Relaxed structures from a DFT study of an O vacancy holding one H in amorphous In-Ga oxide (In:Ga = 1:1)

They can include metastable forms and reference structures, such as a clean host or a free molecule. Learned potentials proposed many of the starting structures, and made any amorphous part.

A periodic cell (Ga36HIn36O107, charge +1), relaxed in HSE06:
180
Lattice="13.1634 0 0 0 13.1634 0 0 0 13.1634" pbc="T T T"
O 11.805 10.591 0.291
O 11.75 3.187 0.491
In 0.776 10.124 0.485
Ga 8.535 12.199 0.507
Ga 2.084 0.443 0.645
O 2.655 9.202 0.692
O 6.71 12.678 0.738
O 10.099 5.532 0.905
O 10.428 8.151 0.904
O 10.2 0.058 1.082
O 1.471 12.009 1.132
O 3.838 0.757 1.217
O 1.099 1.874 1.268
O 6.127 2.641 1.275
O 9.278 2.787 1.416
Ga 5.349 5.441 1.62
O 7.655 7.776 1.567
Ga 5.964 8.579 1.574
In 4.88 12.045 1.649
In 2.735 7.367 1.745
Ga 4.403 2.41 1.813
O 3.921 4.248 1.859
O 9.137 11.09 1.858
O 4.815 7.175 2.002
Ga 10.749 3.78 2.052
Ga 11.093 6.759 2.109
In 11.275 11.483 2.237
In 9.035 9.179 2.419
O 5.673 10.216 2.416
O 6.923 5.181 2.525
Ga 9.781 0.998 2.604
O 0.28 10.178 2.617
In 7.628 3.176 2.748
O 11.845 5.136 2.747
O 1.788 5.733 2.657
O 12.764 12.752 2.897
O 8.02 1.118 2.967
Ga 1.234 11.827 3.05
In 0.116 1.593 3.117
O 3.193 11.525 3.097
O 11.153 2.221 3.165
Ga 2.643 4.135 3.279
O 9.721 7.317 3.346
O 12.585 7.475 3.289
Ga 8.19 6.185 3.439
O 3.805 2.324 3.546
Ga 0.224 5.702 3.599
O 2.401 8.395 3.576
O 0.949 3.47 3.771
O 9.24 4.623 3.751
O 10.66 10.028 3.78
O 5.509 12.657 3.823
Ga 0.611 8.918 3.932
O 7.626 9.458 4.008
O 10.274 12.905 3.989
Ga 3.2 9.998 4.109
Ga 6.287 10.813 4.152
O 1.71 0.235 4.279
In 3.737 0.355 4.524
O 6.552 2.787 4.545
In 7.159 0.655 4.758
O 3.577 4.604 4.796
In 10.989 8.239 4.941
O 1.561 10.437 4.946
O 7.505 6.952 5.035
Ga 4.849 3.278 5.117
O 4.77 9.916 5.071
In 9.588 11.331 5.19
O 7.567 11.784 5.196
In 10.84 1.369 5.259
O 12.834 1.513 5.268
O 0.741 5.562 5.417
Ga 9.996 4.87 5.48
Ga 7.975 8.679 5.613
O 8.937 1.792 5.744
O 12.935 8.597 5.688
In 0.322 3.458 5.871
O 11.046 6.37 5.878
O 4.43 1.709 5.993
O 11.212 3.552 6.033
Ga 1.073 0.404 6.082
O 4.763 6.903 6.181
O 9.596 9.341 6.166
In 2.952 5.819 6.334
Ga 6.758 5.942 6.41
Ga 4.966 8.663 6.442
O 5.732 4.356 6.534
O 8.438 4.908 6.465
In 0.424 10.316 6.729
O 13.053 12.306 6.65
O 6.996 0.981 6.856
O 1.51 2.059 6.935
In 7.481 3.125 6.85
O 6.739 9.082 6.892
O 2.841 12.803 6.855
O 10.153 12.789 6.894
In 12.864 6.56 7.033
Ga 8.906 0.866 7.527
O 1.714 6.91 7.638
In 3.378 1.577 7.741
O 3.198 4.387 7.896
O 13.113 4.374 7.864
O 4.133 9.302 7.942
O 5.586 11.576 8.016
In 11.203 3.433 8.182
O 6.635 6.385 8.195
In 3.376 11.246 8.159
Ga 6.299 0.051 8.266
O 9.244 2.593 8.266
O 11.975 10.309 8.254
In 11.797 12.536 8.3
Ga 6.741 10.182 8.402
O 1.534 10.244 8.46
In 5.059 5.061 8.657
O 11.762 1.512 8.752
O 12.239 7.461 8.8
O 5.119 1.256 8.928
O 6.838 3.579 8.948
O 7.93 0.365 9.083
O 9.421 7.805 9.101
In 10.171 9.753 9.114
O 8.343 10.666 9.069
In 1.438 3.699 9.186
O 10.397 4.972 9.335
Ga 2.155 6.717 9.406
O 3.996 6.813 9.527
O 2.65 2.092 9.615
Ga 4.468 8.558 9.63
Ga 10.807 6.735 9.683
O 6.286 8.954 9.765
In 0.149 9.32 9.774
O 0.24 12.901 9.774
In 7.602 7.158 9.884
O 10.553 11.929 9.972
O 3.325 12.249 10.02
Ga 5.813 2.461 10.116
In 8.738 3.684 10.059
Ga 12.588 1.311 10.398
O 1.972 5.223 10.47
O 4.822 4.039 10.572
H 6.056 6.193 10.63
O 1.211 7.755 10.596
In 8.538 12.309 10.578
O 0.206 2.882 10.829
O 3.633 9.567 10.831
O 6.345 11.714 10.834
Ga 1.634 12.238 10.755
O 11.452 9.482 10.925
Ga 3.146 1.807 11.33
Ga 4.715 12.363 11.284
O 10.222 3.179 11.39
O 8.233 5.415 11.39
O 7.043 2.932 11.486
O 0.687 10.827 11.484
O 4.925 1.121 11.562
Ga 6.459 4.81 11.579
O 10.856 6.842 11.591
O 8.082 8.157 11.671
In 6.988 9.885 11.704
In 11.773 11.633 11.652
O 11.808 0.555 11.888
O 2.019 0.473 11.96
In 3.482 5.001 11.977
O 8.552 0.575 12.249
Ga 0.904 6.806 12.183
O 8.695 11.009 12.224
In 11.144 4.818 12.261
O 2.733 3.142 12.518
O 13.158 5.247 12.557
Ga 11.456 8.598 12.569
Ga 3.859 9.712 12.597
In 10.316 1.699 12.846
O 4.128 11.556 12.842
In 6.718 1.369 12.937
In 0.606 3.246 12.898
O 5.387 5.31 12.955
O 2.54 6.508 12.99
In 8.852 6.892 13.022
O 5.57 9.088 13.003
O 0.002 8.155 13.103

A periodic cell (Ga36HIn36O107, charge +1), relaxed in r2SCAN:
180
Lattice="13.1634 0 0 0 13.1634 0 0 0 13.1634" pbc="T T T"
In 8.514 6.769 0.102
O 11.802 10.71 0.325
O 6.803 5.486 0.416
O 11.724 3.204 0.454
In 0.721 10.137 0.471
Ga 8.536 12.21 0.501
Ga 2.119 0.479 0.581
O 2.627 9.231 0.748
O 6.692 12.63 0.722
O 10.066 5.55 0.897
O 10.372 8.163 0.897
O 10.165 0.1 1.048
O 1.515 12.04 1.091
O 3.884 0.786 1.153
O 1.147 1.919 1.24
O 6.143 2.697 1.222
O 9.24 2.834 1.404
Ga 4.393 2.485 1.687
O 4.019 4.384 1.651
Ga 5.954 8.607 1.688
In 4.859 12.044 1.659
Ga 5.532 5.511 1.792
In 2.732 7.393 1.783
O 7.623 7.77 1.843
O 9.097 11.129 1.893
Ga 10.713 3.841 2.027
O 4.81 7.192 2.019
Ga 11.106 6.809 2.088
In 11.247 11.553 2.229
In 9.08 9.216 2.479
O 5.668 10.234 2.493
Ga 9.753 1.061 2.562
O 1.79 5.714 2.58
O 0.324 10.201 2.632
O 11.862 5.176 2.685
In 7.618 3.231 2.757
O 7.979 1.137 2.897
O 12.763 12.796 2.851
Ga 1.241 11.873 2.983
In 0.096 1.647 3.055
O 11.129 2.273 3.134
O 6.751 5.172 3.111
O 3.199 11.536 3.113
Ga 2.666 4.142 3.189
O 12.63 7.494 3.285
O 3.761 2.446 3.419
O 9.776 7.346 3.392
Ga 0.244 5.688 3.566
Ga 8.199 6.255 3.552
O 2.441 8.381 3.644
O 0.927 3.536 3.73
O 9.29 4.664 3.735
O 10.69 10.069 3.815
O 5.51 12.669 3.82
Ga 0.639 8.932 3.949
O 10.241 12.948 3.961
O 7.683 9.519 4.102
O 1.702 0.281 4.194
Ga 3.213 10.016 4.151
Ga 6.301 10.832 4.213
In 3.723 0.343 4.534
O 6.543 2.747 4.552
In 7.174 0.646 4.707
O 3.619 4.701 4.674
Ga 4.84 3.337 5.026
In 11.014 8.259 4.975
O 1.584 10.437 4.989
O 4.782 9.941 5.134
In 10.819 1.42 5.235
O 12.813 1.531 5.192
O 7.601 7.037 5.161
In 9.601 11.376 5.213
O 7.559 11.808 5.271
O 0.781 5.596 5.399
Ga 10.004 4.897 5.49
O 8.906 1.812 5.708
O 12.968 8.578 5.716
Ga 8.034 8.755 5.721
In 0.304 3.483 5.846
O 4.385 1.784 5.915
O 11.061 6.381 5.913
Ga 1.034 0.408 5.991
O 11.205 3.559 6.026
O 4.809 6.894 6.189
In 2.948 5.823 6.273
O 9.665 9.415 6.267
Ga 6.742 5.991 6.432
O 5.71 4.389 6.467
O 8.429 4.914 6.461
Ga 4.982 8.658 6.477
O 13.015 12.326 6.597
In 7.447 3.117 6.717
In 0.415 10.333 6.74
O 2.855 12.791 6.737
O 6.982 0.95 6.814
O 1.473 2.047 6.835
O 10.105 12.824 6.916
In 12.919 6.584 7.033
O 6.754 9.026 6.988
Ga 8.846 0.887 7.548
In 3.322 1.62 7.675
O 1.785 6.883 7.68
O 3.141 4.284 7.783
O 13.103 4.407 7.859
O 5.554 11.474 7.935
O 4.12 9.233 7.989
In 3.363 11.228 8.098
Ga 6.243 13.115 8.133
In 11.188 3.451 8.193
O 9.23 2.591 8.264
O 6.615 6.283 8.267
O 11.999 10.352 8.255
In 11.787 12.571 8.283
In 5.035 4.888 8.541
Ga 6.706 10.145 8.482
O 1.536 10.251 8.468
O 11.813 1.537 8.722
O 4.995 1.049 8.832
O 6.741 3.421 8.823
O 12.26 7.515 8.774
O 9.441 7.847 9.03
In 10.173 9.802 9.042
O 8.32 10.693 9.042
O 7.766 0.434 9.127
In 1.418 3.685 9.192
O 10.324 5.014 9.278
O 2.346 1.853 9.519
Ga 2.229 6.644 9.45
O 4.103 6.679 9.57
Ga 10.822 6.755 9.61
Ga 4.472 8.468 9.657
In 7.66 7.189 9.832
O 6.299 8.873 9.829
In 0.16 9.313 9.798
O 0.178 12.845 9.812
O 10.503 11.958 9.938
Ga 5.916 2.163 9.977
In 8.589 3.771 9.963
O 3.311 12.127 10.01
O 4.416 3.372 10.108
Ga 12.623 1.318 10.383
O 2.067 5.151 10.513
O 1.237 7.713 10.581
In 8.482 12.304 10.558
Ga 1.628 12.216 10.745
O 0.093 2.962 10.817
O 6.323 11.579 10.792
H 4.75 3.893 10.868
O 3.636 9.431 10.89
O 11.409 9.497 10.916
O 7.689 5.427 10.974
Ga 3.166 1.824 11.166
Ga 4.701 12.268 11.259
O 9.984 3.328 11.436
O 4.932 1.003 11.48
O 6.873 2.9 11.468
O 10.875 6.818 11.498
O 0.685 10.795 11.479
In 11.734 11.651 11.636
O 8.112 8.06 11.749
In 7.024 9.823 11.779
O 2.038 0.485 11.902
O 11.755 0.606 11.85
Ga 6.311 4.698 12.008
O 8.505 0.575 12.214
In 3.57 5.061 12.151
Ga 0.894 6.836 12.195
O 8.715 11.002 12.226
In 11.14 4.851 12.251
O 2.762 3.113 12.45
Ga 11.336 8.463 12.475
O 0.002 5.278 12.581
Ga 3.862 9.656 12.647
In 10.253 1.754 12.789
O 4.135 11.502 12.848
In 6.652 1.319 12.925
In 0.619 3.27 12.865
O 2.538 6.586 13.007
O 13.084 8.171 13.061
O 5.593 9.039 13.084

A periodic cell (Ga36HIn36O107, charge +1), relaxed in HSE06:
180
Lattice="13.1634 0 0 0 13.1634 0 0 0 13.1634" pbc="T T T"
In 8.492 6.805 0.113
O 11.835 10.771 0.346
O 11.707 3.207 0.443
O 6.787 5.52 0.388
In 0.711 10.133 0.483
Ga 8.513 12.224 0.51
Ga 2.103 0.491 0.581
O 2.606 9.211 0.703
O 6.679 12.671 0.738
O 10.038 5.572 0.891
O 10.397 8.171 0.893
O 10.139 0.128 1.043
O 1.527 12.039 1.082
O 3.862 0.808 1.171
O 1.111 1.92 1.221
O 6.151 2.681 1.233
O 9.248 2.848 1.439
Ga 5.933 8.659 1.638
In 4.839 12.066 1.645
Ga 4.41 2.492 1.721
O 4.055 4.388 1.711
O 7.616 7.916 1.704
Ga 5.555 5.541 1.791
In 2.744 7.395 1.775
O 9.11 11.15 1.889
Ga 10.737 3.829 2.036
O 4.823 7.217 2
Ga 11.086 6.814 2.079
In 11.242 11.576 2.228
In 9.06 9.239 2.467
O 5.641 10.273 2.463
Ga 9.762 1.073 2.567
O 1.803 5.729 2.615
O 0.344 10.206 2.646
O 11.873 5.189 2.65
In 7.611 3.215 2.758
O 12.775 12.806 2.834
O 7.999 1.152 2.938
Ga 1.246 11.878 2.962
In 0.11 1.644 3.065
O 11.153 2.27 3.135
O 6.83 5.191 3.06
O 3.189 11.539 3.115
Ga 2.675 4.157 3.218
O 12.613 7.501 3.298
O 3.766 2.44 3.442
O 9.742 7.346 3.37
Ga 0.238 5.708 3.567
O 2.437 8.395 3.613
O 0.946 3.519 3.74
Ga 8.27 6.176 3.655
O 9.342 4.63 3.803
O 10.677 10.071 3.788
O 5.493 12.686 3.832
Ga 0.644 8.939 3.961
O 10.265 12.958 3.96
O 7.628 9.489 4.066
Ga 3.205 10.022 4.149
O 1.704 0.262 4.214
Ga 6.286 10.836 4.184
In 3.718 0.372 4.515
O 6.537 2.753 4.56
In 7.162 0.644 4.715
O 3.615 4.686 4.715
In 11.007 8.262 4.953
O 1.599 10.392 5.029
Ga 4.836 3.325 5.067
O 4.784 9.933 5.111
In 10.828 1.427 5.227
O 12.817 1.525 5.201
O 7.618 7.019 5.191
In 9.614 11.384 5.195
O 7.577 11.802 5.208
O 0.762 5.581 5.398
Ga 10.034 4.879 5.553
O 8.926 1.802 5.73
O 12.942 8.591 5.712
Ga 8.016 8.766 5.688
O 4.371 1.768 5.936
In 0.331 3.467 5.853
O 11.063 6.391 5.912
Ga 1.028 0.39 6.002
O 11.231 3.544 6.059
O 4.808 6.902 6.192
O 9.649 9.415 6.198
In 2.952 5.844 6.283
O 5.726 4.383 6.483
O 8.432 4.897 6.477
Ga 6.749 5.985 6.456
Ga 4.987 8.667 6.465
O 13.026 12.306 6.627
In 7.459 3.104 6.731
O 6.991 0.944 6.81
O 1.497 2.026 6.829
In 0.412 10.315 6.758
O 2.849 12.758 6.774
O 10.119 12.801 6.911
In 12.915 6.58 7.024
O 6.757 9.038 6.973
Ga 8.873 0.877 7.541
In 3.319 1.527 7.69
O 1.769 6.895 7.663
O 3.137 4.349 7.794
O 13.121 4.374 7.862
O 4.123 9.238 7.974
O 5.569 11.47 7.954
In 3.361 11.205 8.118
Ga 6.271 13.107 8.14
In 11.211 3.418 8.21
O 9.243 2.578 8.275
O 6.607 6.287 8.276
O 11.991 10.331 8.28
In 11.781 12.542 8.296
In 5.032 4.904 8.536
Ga 6.721 10.137 8.48
O 1.53 10.231 8.475
O 11.797 1.504 8.734
O 5.025 1.042 8.838
O 6.756 3.412 8.822
O 12.27 7.483 8.772
O 9.456 7.835 9.043
O 7.822 0.368 9.088
In 10.188 9.787 9.119
O 8.328 10.64 9.1
In 1.445 3.686 9.186
O 10.335 4.987 9.259
Ga 2.217 6.647 9.431
O 2.377 1.869 9.516
O 4.086 6.694 9.559
Ga 10.829 6.725 9.592
Ga 4.468 8.475 9.646
In 7.665 7.193 9.825
O 6.292 8.865 9.815
In 0.168 9.307 9.812
O 0.174 12.837 9.822
In 8.596 3.775 9.95
Ga 5.891 2.195 9.973
O 10.512 11.932 9.97
O 3.303 12.135 10.007
O 4.418 3.409 10.08
Ga 12.617 1.304 10.385
O 2.061 5.159 10.499
O 1.229 7.701 10.579
In 8.487 12.293 10.572
O 0.117 2.934 10.804
H 4.741 3.912 10.846
O 6.318 11.588 10.801
Ga 1.625 12.212 10.751
O 7.663 5.418 10.928
O 3.622 9.448 10.86
O 11.426 9.484 10.941
Ga 3.149 1.821 11.181
Ga 4.698 12.281 11.249
O 4.91 1.016 11.48
O 6.839 2.907 11.471
O 9.955 3.344 11.454
O 10.878 6.793 11.479
O 0.682 10.795 11.482
O 8.103 8.054 11.726
In 11.754 11.658 11.653
O 11.732 0.61 11.843
In 7.018 9.817 11.759
O 2.027 0.485 11.903
Ga 6.305 4.714 11.993
In 3.557 5.07 12.122
O 8.489 0.585 12.207
Ga 0.888 6.822 12.193
O 8.672 11.011 12.243
In 11.11 4.854 12.277
O 2.743 3.131 12.434
Ga 11.342 8.405 12.458
O 13.144 5.265 12.553
Ga 3.835 9.685 12.615
In 10.239 1.757 12.781
In 0.602 3.271 12.846
O 4.122 11.524 12.838
In 6.639 1.329 12.909
O 2.513 6.545 13.028
O 5.558 9.075 13.04
O 13.085 8.165 13.054

A periodic cell (Ga36HIn36O107, charge +1), relaxed in r2SCAN:
180
Lattice="13.1634 0 0 0 13.1634 0 0 0 13.1634" pbc="T T T"
In 8.61 6.844 0.004
O 6.965 5.528 0.342
O 11.837 10.705 0.364
O 11.707 3.193 0.522
In 0.739 10.105 0.518
Ga 8.513 12.222 0.508
Ga 2.104 0.448 0.578
O 2.643 9.171 0.676
O 6.683 12.677 0.689
H 3.499 5.19 0.92
O 10.062 5.548 0.909
O 10.429 8.159 0.897
O 10.139 0.118 1.062
O 3.843 0.772 1.136
O 5.981 2.761 1.089
O 1.52 12.013 1.111
O 1.125 1.893 1.263
Ga 4.132 2.639 1.276
O 9.18 2.84 1.424
O 4.171 4.732 1.471
O 7.636 7.97 1.576
Ga 5.985 8.773 1.561
Ga 5.74 5.769 1.684
In 4.851 12.13 1.651
In 2.788 7.378 1.766
O 9.074 11.152 1.911
O 4.887 7.355 2.009
Ga 10.646 3.854 2.092
Ga 11.092 6.793 2.082
In 11.211 11.576 2.225
O 5.687 10.342 2.436
In 9.068 9.219 2.454
Ga 9.686 1.081 2.567
In 7.434 3.172 2.624
O 1.773 5.673 2.567
O 11.857 5.181 2.685
O 0.377 10.19 2.691
O 7.899 1.107 2.858
O 12.752 12.787 2.855
O 6.827 5.207 3.041
Ga 1.238 11.881 2.992
In 0.03 1.639 3.059
O 3.679 2.72 3.078
O 11.077 2.265 3.16
O 3.183 11.5 3.172
Ga 2.515 4.115 3.303
O 12.612 7.499 3.321
O 9.727 7.324 3.368
Ga 0.212 5.706 3.588
O 2.438 8.324 3.62
Ga 8.294 6.117 3.691
O 0.792 3.531 3.784
O 9.372 4.59 3.811
O 10.685 10.052 3.787
O 5.497 12.64 3.857
O 10.208 12.952 3.945
Ga 0.649 8.909 3.999
O 7.64 9.466 4.068
O 1.701 0.243 4.238
Ga 3.218 9.94 4.152
Ga 6.321 10.826 4.18
O 6.481 2.75 4.484
In 3.696 0.019 4.738
In 7.135 0.644 4.699
O 3.536 4.682 4.724
Ga 4.782 3.32 4.933
In 10.999 8.236 4.957
O 4.807 9.917 5.101
O 1.646 10.312 5.093
In 10.782 1.395 5.246
O 12.78 1.503 5.202
O 7.601 6.993 5.197
In 9.614 11.361 5.196
O 7.58 11.797 5.245
O 0.762 5.594 5.415
Ga 10.005 4.843 5.586
O 8.854 1.78 5.714
Ga 8.022 8.734 5.695
O 4.209 1.785 5.765
O 12.933 8.558 5.75
In 0.264 3.466 5.891
O 11.042 6.359 5.932
Ga 0.982 0.413 5.998
O 11.19 3.498 6.096
O 4.803 6.892 6.155
O 9.653 9.398 6.222
In 2.946 5.821 6.315
Ga 6.662 5.966 6.442
O 5.65 4.348 6.453
O 8.381 4.876 6.473
Ga 4.999 8.655 6.463
In 7.382 3.094 6.737
O 13.05 12.288 6.652
O 6.875 0.966 6.789
In 0.426 10.285 6.799
O 2.922 12.741 6.774
O 1.433 2.012 6.884
O 10.156 12.839 6.888
In 12.894 6.584 7.042
O 6.766 9.028 6.982
Ga 8.836 0.863 7.503
In 3.334 1.656 7.667
O 1.77 6.894 7.681
O 3.109 4.246 7.787
O 13.093 4.387 7.884
O 4.112 9.188 7.969
O 5.565 11.472 7.955
In 3.388 11.184 8.169
Ga 6.224 13.137 8.172
O 9.219 2.552 8.275
In 11.189 3.397 8.259
O 6.526 6.275 8.271
O 12.016 10.324 8.304
In 11.798 12.556 8.322
Ga 6.721 10.14 8.486
O 1.556 10.224 8.519
In 5 4.811 8.596
O 4.999 1.112 8.847
O 11.859 1.52 8.805
O 6.708 3.42 8.837
O 12.327 7.46 8.842
O 7.847 0.292 9.013
O 9.504 7.803 8.986
In 10.209 9.763 9.131
In 1.409 3.629 9.181
O 8.323 10.575 9.177
O 10.333 4.987 9.27
O 2.334 1.811 9.54
Ga 2.143 6.643 9.45
O 4.028 6.633 9.637
Ga 10.853 6.708 9.631
Ga 4.457 8.426 9.644
In 7.688 7.181 9.755
O 6.272 8.841 9.797
In 0.213 9.312 9.87
O 0.18 12.801 9.869
In 8.597 3.719 9.98
O 10.53 11.923 9.97
O 3.335 12.156 10.032
Ga 5.771 2.309 10.06
O 4.305 3.446 10.231
Ga 12.686 1.294 10.46
O 1.979 5.132 10.503
In 8.513 12.312 10.571
O 1.271 7.7 10.669
O 3.593 9.449 10.814
O 6.337 11.618 10.779
Ga 1.666 12.24 10.789
O 0.19 2.922 10.919
O 7.812 5.448 10.923
O 11.471 9.471 10.968
Ga 3.208 1.922 11.188
Ga 4.729 12.312 11.276
O 6.932 2.946 11.448
O 10.061 3.294 11.414
O 4.951 1.039 11.498
O 10.893 6.783 11.527
O 0.739 10.798 11.534
O 8.193 8.103 11.624
In 3.796 5.076 11.671
In 7.071 9.829 11.694
In 11.776 11.64 11.672
O 2.036 0.559 11.906
O 11.79 0.583 11.908
Ga 6.378 4.771 11.928
O 8.524 0.602 12.192
O 8.726 11.022 12.244
In 11.155 4.82 12.306
Ga 1.004 6.759 12.269
Ga 11.425 8.402 12.496
Ga 3.844 9.7 12.568
O 3.01 3.11 12.714
O 0.021 5.256 12.656
In 10.278 1.748 12.803
O 4.098 11.534 12.833
In 6.677 1.366 12.896
In 0.654 3.288 12.955
O 2.663 6.358 13.032
O 5.577 9.103 12.958
O 13.16 8.109 13.117

A periodic cell (Ga36HIn36O107, charge +1), relaxed in HSE06:
180
Lattice="13.1634 0 0 0 13.1634 0 0 0 13.1634" pbc="T T T"
In 8.598 6.877 0.028
O 6.952 5.576 0.302
O 11.87 10.767 0.383
O 11.681 3.201 0.526
In 0.736 10.105 0.53
Ga 8.5 12.232 0.505
Ga 2.095 0.455 0.574
O 2.631 9.158 0.654
O 6.682 12.71 0.704
H 3.516 5.21 0.917
O 10.041 5.572 0.912
O 10.446 8.165 0.887
O 10.113 0.148 1.062
O 3.827 0.775 1.145
O 5.971 2.746 1.069
O 1.534 12.013 1.108
O 1.089 1.887 1.241
Ga 4.122 2.647 1.262
O 4.2 4.749 1.443
O 9.163 2.858 1.46
O 7.644 8.025 1.558
Ga 5.983 8.798 1.561
In 4.849 12.15 1.648
Ga 5.755 5.787 1.668
In 2.8 7.38 1.763
O 9.094 11.161 1.89
O 4.897 7.369 2.004
Ga 10.628 3.873 2.115
Ga 11.084 6.81 2.086
In 11.204 11.612 2.221
O 5.679 10.369 2.425
In 9.071 9.245 2.46
Ga 9.67 1.106 2.567
In 7.386 3.15 2.611
O 11.871 5.203 2.65
O 1.785 5.686 2.598
O 0.398 10.2 2.706
O 12.759 12.806 2.836
O 7.894 1.117 2.89
In 0.009 1.653 3.046
O 6.874 5.208 2.992
Ga 1.241 11.892 2.979
O 3.66 2.75 3.05
O 11.072 2.277 3.16
O 3.178 11.502 3.19
Ga 2.498 4.119 3.328
O 12.607 7.513 3.334
O 9.722 7.346 3.363
Ga 0.207 5.726 3.588
O 2.436 8.336 3.598
Ga 8.314 6.107 3.703
O 0.781 3.52 3.791
O 9.423 4.621 3.832
O 10.683 10.076 3.775
O 5.482 12.644 3.879
O 10.213 12.972 3.943
Ga 0.656 8.917 4.012
O 7.617 9.466 4.046
Ga 3.213 9.938 4.156
Ga 6.311 10.835 4.171
O 1.695 0.213 4.262
O 6.455 2.749 4.477
In 7.115 0.649 4.711
O 3.507 4.649 4.769
In 3.683 13.148 4.769
Ga 4.769 3.305 4.97
In 10.999 8.253 4.951
O 4.809 9.905 5.09
O 1.662 10.268 5.134
In 10.764 1.421 5.232
O 12.756 1.51 5.194
O 7.599 6.985 5.193
In 9.616 11.378 5.184
O 7.59 11.804 5.211
O 0.739 5.584 5.414
Ga 10.02 4.86 5.612
O 8.851 1.785 5.729
Ga 8.01 8.736 5.666
O 4.193 1.76 5.774
O 12.916 8.576 5.753
In 0.269 3.461 5.895
O 11.043 6.383 5.939
Ga 0.933 0.417 5.978
O 11.195 3.505 6.112
O 4.802 6.894 6.151
O 9.638 9.404 6.17
In 2.956 5.826 6.335
Ga 6.662 5.962 6.443
O 5.66 4.341 6.457
O 8.379 4.87 6.464
Ga 5.006 8.655 6.458
O 13.062 12.279 6.684
O 6.886 0.966 6.795
In 7.389 3.095 6.751
In 0.427 10.279 6.818
O 2.97 12.696 6.8
O 1.446 1.988 6.855
O 10.163 12.839 6.886
In 12.896 6.589 7.033
O 6.772 9.033 6.968
Ga 8.846 0.861 7.505
In 3.321 1.565 7.669
O 1.761 6.888 7.677
O 3.116 4.293 7.809
O 13.111 4.347 7.887
O 4.124 9.181 7.967
O 5.586 11.46 7.974
In 3.401 11.154 8.189
Ga 6.238 13.127 8.173
O 9.221 2.546 8.286
In 11.2 3.379 8.26
O 6.526 6.273 8.266
O 12.014 10.316 8.325
In 11.788 12.541 8.335
Ga 6.747 10.13 8.482
O 1.558 10.206 8.526
In 5.007 4.811 8.603
O 5.013 1.101 8.841
O 11.841 1.502 8.815
O 6.707 3.416 8.831
O 12.331 7.438 8.834
O 7.869 0.254 8.999
O 9.517 7.801 9.012
In 1.442 3.632 9.179
In 10.226 9.753 9.188
O 8.342 10.554 9.193
O 10.341 4.966 9.252
Ga 2.15 6.638 9.444
O 2.348 1.813 9.528
O 4.028 6.64 9.622
Ga 10.862 6.683 9.616
Ga 4.474 8.42 9.641
In 7.697 7.175 9.747
O 6.287 8.829 9.785
In 0.224 9.307 9.882
O 0.175 12.799 9.88
Ga 5.762 2.313 10.048
In 8.601 3.715 9.977
O 10.538 11.907 9.999
O 3.333 12.14 10.035
O 4.302 3.439 10.227
Ga 12.68 1.289 10.459
O 1.99 5.131 10.502
In 8.514 12.299 10.575
O 1.265 7.684 10.663
O 3.619 9.439 10.816
O 6.338 11.607 10.787
Ga 1.665 12.238 10.789
O 0.22 2.898 10.914
O 7.787 5.433 10.874
O 11.491 9.462 10.987
Ga 3.211 1.915 11.186
Ga 4.731 12.303 11.273
O 6.922 2.943 11.435
O 10.04 3.314 11.436
O 4.949 1.028 11.488
O 10.907 6.759 11.511
O 0.74 10.799 11.534
O 8.182 8.088 11.622
In 3.787 5.058 11.681
In 7.067 9.816 11.687
In 11.8 11.649 11.682
O 2.046 0.55 11.902
O 11.773 0.592 11.902
Ga 6.373 4.776 11.907
O 8.517 0.603 12.182
O 8.691 11.026 12.248
In 11.135 4.825 12.337
Ga 1.006 6.747 12.268
Ga 11.436 8.352 12.477
O 0.013 5.242 12.636
Ga 3.845 9.703 12.568
O 3.007 3.098 12.712
In 10.268 1.754 12.799
O 4.111 11.533 12.835
In 6.668 1.366 12.869
In 0.626 3.28 12.943
O 2.653 6.344 13.046
O 5.579 9.117 12.959
O 0.002 8.105 13.11
